Relaxed structures: CsSrCl3

In CsSrCl3, a fraction x of the Sr atoms was replaced by Ba. Every composition used one cell of 10 atoms with 2 of these sites, and the atoms and the lattice relaxed.

CsSrCl3 (P4/mbm), relaxed in BEEF-vdW (VASP):
{"group": "P4/mbm", "cell": {"a": 8.034, "c": 5.839}, "sites": [["Cl", "2b", 0, 0, 0.5], ["Cl", "4g", 0.1966, 0.6966, 0], ["Cs", "2c", 0, 0.5, 0.5], ["Sr", "2a", 0, 0, 0]]}

CsSrCl3 (P4/mbm), relaxed in ωB97X (VASP):
{"group": "P4/mbm", "cell": {"a": 7.83, "c": 5.783}, "sites": [["Cl", "2b", 0, 0, 0.5], ["Cl", "4g", 0.184, 0.684, 0], ["Cs", "2c", 0, 0.5, 0.5], ["Sr", "2a", 0, 0, 0]]}

CsSrCl3 (P4/mbm), relaxed in PBEsol+D3 (SIESTA):
{"group": "P4/mbm", "cell": {"a": 7.744, "c": 5.672}, "sites": [["Cl", "2b", 0, 0, 0.5], ["Cl", "4g", 0.1903, 0.6903, 0], ["Cs", "2c", 0, 0.5, 0.5], ["Sr", "2a", 0, 0, 0]]}

Cs2BaSrCl6 (P4/m), unstable to distortion according to a learned potential, relaxed in PBEsol (our DFT code):
{"group": "P4/m", "cell": {"a": 7.878, "c": 5.864}, "sites": [["Ba", "1a", 0, 0, 0], ["Cl", "1b", 0, 0, 0.5], ["Cl", "1d", 0.5, 0.5, 0.5], ["Cl", "4j", 0.1808, 0.6659, 0], ["Cs", "2f", 0, 0.5, 0.5], ["Sr", "1c", 0.5, 0.5, 0]]}

Cs2BaSrCl6 (P4/m), unstable to distortion according to a learned potential, relaxed in r2SCAN (our DFT code):
{"group": "P4/m", "cell": {"a": 7.985, "c": 5.938}, "sites": [["Ba", "1a", 0, 0, 0], ["Cl", "1b", 0, 0, 0.5], ["Cl", "1d", 0.5, 0.5, 0.5], ["Cl", "4j", 0.1838, 0.6683, 0], ["Cs", "2f", 0, 0.5, 0.5], ["Sr", "1c", 0.5, 0.5, 0]]}

Cs2BaSrCl6 (P4/m), unstable to distortion according to a learned potential, relaxed in BEEF-vdW (VASP):
{"group": "P4/m", "cell": {"a": 8.147, "c": 6.017}, "sites": [["Ba", "1a", 0, 0, 0], ["Cl", "1b", 0, 0, 0.5], ["Cl", "1d", 0.5, 0.5, 0.5], ["Cl", "4j", 0.1899, 0.6756, 0], ["Cs", "2f", 0, 0.5, 0.5], ["Sr", "1c", 0.5, 0.5, 0]]}

Cs2BaSrCl6 (P4/m), unstable to distortion according to a learned potential, relaxed in ωB97X (VASP):
{"group": "P4/m", "cell": {"a": 7.954, "c": 5.961}, "sites": [["Ba", "1a", 0, 0, 0], ["Cl", "1b", 0, 0, 0.5], ["Cl", "1d", 0.5, 0.5, 0.5], ["Cl", "4j", 0.1798, 0.6636, 0], ["Cs", "2f", 0, 0.5, 0.5], ["Sr", "1c", 0.5, 0.5, 0]]}

Cs2BaSrCl6 (P4/m), unstable to distortion according to a learned potential, relaxed in PBEsol+D3 (SIESTA):
{"group": "P4/m", "cell": {"a": 7.83, "c": 5.866}, "sites": [["Ba", "1a", 0, 0, 0], ["Cl", "1b", 0, 0, 0.5], ["Cl", "1d", 0.5, 0.5, 0.5], ["Cl", "4j", 0.1806, 0.6656, 0], ["Cs", "2f", 0, 0.5, 0.5], ["Sr", "1c", 0.5, 0.5, 0]]}

CsBaCl3 (P4/mbm), unstable to distortion according to a learned potential, relaxed in r2SCAN (our DFT code):
{"group": "P4/mbm", "cell": {"a": 8.145, "c": 6.064}, "sites": [["Ba", "2a", 0, 0, 0], ["Cl", "2b", 0, 0, 0.5], ["Cl", "4g", 0.1677, 0.6677, 0], ["Cs", "2c", 0, 0.5, 0.5]]}

CsBaCl3 (P4/mbm), unstable to distortion according to a learned potential, relaxed in BEEF-vdW (VASP):
{"group": "P4/mbm", "cell": {"a": 8.292, "c": 6.14}, "sites": [["Ba", "2a", 0, 0, 0], ["Cl", "2b", 0, 0, 0.5], ["Cl", "4g", 0.1742, 0.6742, 0], ["Cs", "2c", 0, 0.5, 0.5]]}

CsBaCl3 (P4/mbm), unstable to distortion according to a learned potential, relaxed in PBEsol+D3 (SIESTA):
{"group": "P4/mbm", "cell": {"a": 7.972, "c": 5.991}, "sites": [["Ba", "2a", 0, 0, 0], ["Cl", "2b", 0, 0, 0.5], ["Cl", "4g", 0.1645, 0.6645, 0], ["Cs", "2c", 0, 0.5, 0.5]]}
